Relaxed structures: MoO3 on phosphorene

In the stack, the two sheets are strained by up to about 3% to share a cell.

The stack (Mo12O36P24), relaxed in r2SCAN+rVV10:
72
Lattice="7.8716 0 0 0.0668 11.1374 0 0 0 25.3547" pbc="T T F"
P 7.642 0.325 6.968
P 5.481 0.603 7.004
P 2.413 2.185 7.001
P 0.251 2.454 6.958
P 5.041 4.042 6.991
P 2.882 4.313 7.008
P 7.679 5.9 6.992
P 5.517 6.17 6.985
P 2.443 7.752 7.002
P 0.283 8.026 7.002
P 5.075 9.614 7.003
P 2.916 9.88 7
P 5.027 1.263 9.109
P 2.862 1.528 9.108
P 7.666 3.101 9.055
P 5.51 3.391 9.089
P 2.423 4.97 9.109
P 0.26 5.23 9.089
P 5.069 6.818 9.087
P 2.903 7.099 9.103
P 7.697 8.692 9.099
P 5.534 8.949 9.1
P 2.45 10.538 9.098
P 0.291 10.826 9.07
O 4.135 2.938 12.1
O 0.213 2.965 12.115
O 0.234 6.672 12.105
O 4.153 6.663 12.104
O 0.259 10.351 12.11
O 4.184 10.387 12.101
Mo 0.036 2.956 13.785
Mo 3.972 2.953 13.772
Mo 0.059 6.668 13.775
Mo 3.993 6.667 13.777
Mo 0.082 10.377 13.782
Mo 4.018 10.381 13.772
O 2.225 2.957 13.975
O 6.157 2.956 13.972
O 2.245 6.668 13.977
O 6.18 6.669 13.967
O 2.269 10.382 13.972
O 6.204 10.381 13.971
O 0.291 1.097 14.303
O 4.228 1.098 14.302
O 0.313 4.811 14.306
O 4.25 4.81 14.299
O 0.336 8.522 14.308
O 4.272 8.522 14.299
O 0.337 2.955 16.123
O 4.272 2.955 16.123
O 0.359 6.667 16.125
O 4.295 6.667 16.122
O 0.381 10.38 16.122
O 4.317 10.38 16.124
O 2.351 1.097 16.449
O 6.288 1.098 16.449
O 2.374 4.81 16.449
O 6.31 4.81 16.449
O 2.397 8.523 16.449
O 6.332 8.523 16.449
Mo 0.61 1.097 16.656
Mo 4.546 1.098 16.654
Mo 0.632 4.811 16.656
Mo 4.568 4.81 16.654
Mo 0.655 8.522 16.655
Mo 4.59 8.523 16.654
O 0.44 1.098 18.318
O 4.375 1.098 18.316
O 0.462 4.811 18.318
O 4.398 4.811 18.316
O 0.484 8.524 18.317
O 4.42 8.523 18.316
